Relaxed structures from a DFT study of an adlayer of NH on Rh(211)

They can include metastable forms and reference structures, such as a clean host or a free molecule. Learned potentials proposed many of the starting structures, and made any amorphous part.

A slab (H18N18Rh72), relaxed in rev-vdW-DF2 with the first 36 atoms held:
108
Lattice="10.4379 0 0 -2.0876 10.227 0 0 0 25" pbc="T T F"
Rh 9.394 0.852 6
Rh 7.307 2.557 6
Rh 5.219 4.261 6
Rh 3.131 5.966 6
Rh 1.044 7.67 6
Rh -1.044 9.375 6
Rh 3.479 0 6.778
Rh 1.392 1.704 6.778
Rh -0.696 3.409 6.778
Rh 7.654 5.114 6.778
Rh 5.567 6.818 6.778
Rh 3.479 8.523 6.778
Rh 5.915 0.852 7.556
Rh 3.827 2.557 7.556
Rh 1.74 4.261 7.556
Rh -0.348 5.966 7.556
Rh 8.002 7.67 7.556
Rh 5.915 9.375 7.556
Rh 0 0 8.334
Rh 8.35 1.704 8.334
Rh 6.263 3.409 8.334
Rh 4.175 5.114 8.334
Rh 2.088 6.818 8.334
Rh 0 8.523 8.334
Rh 2.436 0.852 9.112
Rh 0.348 2.557 9.112
Rh 8.698 4.261 9.112
Rh 6.611 5.966 9.112
Rh 4.523 7.67 9.112
Rh 2.436 9.375 9.112
Rh 6.959 0 9.89
Rh 4.871 1.704 9.89
Rh 2.783 3.409 9.89
Rh 0.696 5.114 9.89
Rh -1.392 6.818 9.89
Rh 6.959 8.523 9.89
Rh 7.305 2.555 10.648
Rh 3.13 5.964 10.648
Rh -1.044 9.375 10.648
Rh 9.396 0.848 10.656
Rh 5.217 4.259 10.651
Rh 1.039 7.671 10.656
Rh 3.483 0.005 11.419
Rh 1.396 1.709 11.419
Rh -0.689 3.419 11.413
Rh 7.663 5.122 11.407
Rh 5.573 6.828 11.407
Rh 3.487 8.531 11.413
Rh 5.904 0.843 12.2
Rh 3.812 2.539 12.209
Rh 1.733 4.248 12.2
Rh -0.356 5.95 12.202
Rh 7.993 7.659 12.208
Rh 5.901 9.364 12.202
Rh 8.312 1.663 13.013
Rh 6.228 3.365 13.015
Rh 4.139 5.071 13.015
Rh 2.055 6.773 13.013
Rh -0.03 8.477 13.024
Rh 8.312 10.188 13.024
Rh 0.414 2.644 13.941
Rh 8.758 4.316 13.933
Rh 6.663 6.03 13.908
Rh 4.565 7.739 13.933
Rh 2.508 9.457 13.941
Rh 2.477 0.903 13.952
N 9.646 1.173 14.352
N 7.548 2.852 14.365
N 5.461 4.559 14.36
N 3.372 6.261 14.365
N 1.308 7.982 14.351
N -0.833 9.633 14.406
Rh 2.868 3.525 14.85
Rh 7.084 0.097 14.868
Rh 4.968 1.811 14.85
Rh 0.766 5.255 14.868
Rh -1.333 6.959 14.872
Rh 7.085 8.608 14.873
N 3.784 0.369 15.314
N 1.693 2.077 15.314
N -0.396 3.788 15.316
N 7.956 5.478 15.268
N 5.863 7.186 15.269
N 3.791 8.892 15.316
H 9.43 0.889 15.352
H 7.329 2.583 15.366
H 5.242 4.291 15.362
H 3.152 5.993 15.367
H 1.073 7.713 15.352
H -0.981 9.451 15.409
N 6.4 1.427 16.167
N 4.306 3.142 16.159
H -0.676 3.446 16.25
N 2.206 4.851 16.167
H 7.687 5.241 16.237
N 0.129 6.62 16.166
H 5.685 6.874 16.237
H 3.512 8.55 16.25
N 6.461 9.972 16.166
H 3.534 0.032 16.259
H 1.413 1.765 16.259
N 8.162 7.865 16.384
H -1.677 8.598 16.82
H 6.048 1.007 17.046
H 3.964 2.725 17.043
H 1.864 4.422 17.046
H -0.218 6.234 17.06
H 6.151 9.556 17.061

A slab (H18N18Rh72), relaxed in rev-vdW-DF2 with the first 36 atoms held:
108
Lattice="10.4379 0 0 -2.0876 10.227 0 0 0 25" pbc="T T F"
Rh 9.394 0.852 6
Rh 7.307 2.557 6
Rh 5.219 4.261 6
Rh 3.131 5.966 6
Rh 1.044 7.67 6
Rh -1.044 9.375 6
Rh 3.479 0 6.778
Rh 1.392 1.704 6.778
Rh -0.696 3.409 6.778
Rh 7.654 5.114 6.778
Rh 5.567 6.818 6.778
Rh 3.479 8.523 6.778
Rh 5.915 0.852 7.556
Rh 3.827 2.557 7.556
Rh 1.74 4.261 7.556
Rh -0.348 5.966 7.556
Rh 8.002 7.67 7.556
Rh 5.915 9.375 7.556
Rh 0 0 8.334
Rh 8.35 1.704 8.334
Rh 6.263 3.409 8.334
Rh 4.175 5.114 8.334
Rh 2.088 6.818 8.334
Rh 0 8.523 8.334
Rh 2.436 0.852 9.112
Rh 0.348 2.557 9.112
Rh 8.698 4.261 9.112
Rh 6.611 5.966 9.112
Rh 4.523 7.67 9.112
Rh 2.436 9.375 9.112
Rh 6.959 0 9.89
Rh 4.871 1.704 9.89
Rh 2.783 3.409 9.89
Rh 0.696 5.114 9.89
Rh -1.392 6.818 9.89
Rh 6.959 8.523 9.89
Rh 9.393 0.851 10.648
Rh 3.131 5.965 10.648
Rh 7.308 2.552 10.653
Rh 5.214 4.262 10.653
Rh 1.045 7.666 10.653
Rh -1.049 9.376 10.653
Rh 3.487 0.01 11.414
Rh 1.397 1.71 11.414
Rh -0.692 3.415 11.413
Rh 7.663 5.124 11.413
Rh 5.572 6.823 11.414
Rh 3.483 8.529 11.414
Rh 5.905 0.842 12.198
Rh 3.819 2.545 12.198
Rh 1.726 4.244 12.215
Rh -0.357 5.955 12.198
Rh 7.994 7.659 12.198
Rh 5.901 9.358 12.215
Rh 8.312 1.668 13.021
Rh 6.229 3.368 13.007
Rh 4.146 5.068 13.02
Rh 2.049 6.781 13.02
Rh -0.033 8.481 13.007
Rh 8.322 10.181 13.021
Rh 2.518 0.93 13.94
Rh 0.39 2.608 13.925
Rh 8.757 4.357 13.939
Rh 6.692 6.043 13.94
Rh 4.566 7.723 13.925
Rh 2.496 9.471 13.94
N 7.561 2.883 14.347
N 5.487 4.576 14.347
N 1.299 7.997 14.347
N -0.774 9.689 14.347
N 9.605 1.11 14.401
N 3.343 6.225 14.4
Rh 7.087 0.094 14.877
Rh 4.982 1.84 14.893
Rh 2.849 3.553 14.875
Rh 0.822 5.207 14.874
Rh -1.282 6.953 14.89
Rh 7.026 8.666 14.876
N 3.796 0.388 15.329
N 1.701 2.075 15.278
H 7.346 2.598 15.348
N -0.395 3.786 15.278
H 5.25 4.308 15.348
N 7.971 5.501 15.328
N 5.876 7.189 15.279
H 1.082 7.71 15.348
N 3.782 8.899 15.279
H -1.011 9.42 15.348
H 9.465 0.939 15.406
H 3.202 6.052 15.404
N 6.461 1.464 16.166
N 4.317 3.215 16.164
N 0.198 6.578 16.162
N 8.494 8.328 16.164
H 3.51 0.039 16.257
H 1.45 1.84 16.253
H -0.576 3.495 16.254
H 7.687 5.153 16.258
H 5.628 6.952 16.254
H 3.6 8.607 16.254
N 1.907 4.467 16.382
N 6.083 9.579 16.384
H 8.769 0.085 16.82
H 2.505 5.2 16.819
H 6.167 1.054 17.069
H 3.975 2.845 17.067
H -0.096 6.169 17.065
H 8.152 7.958 17.067
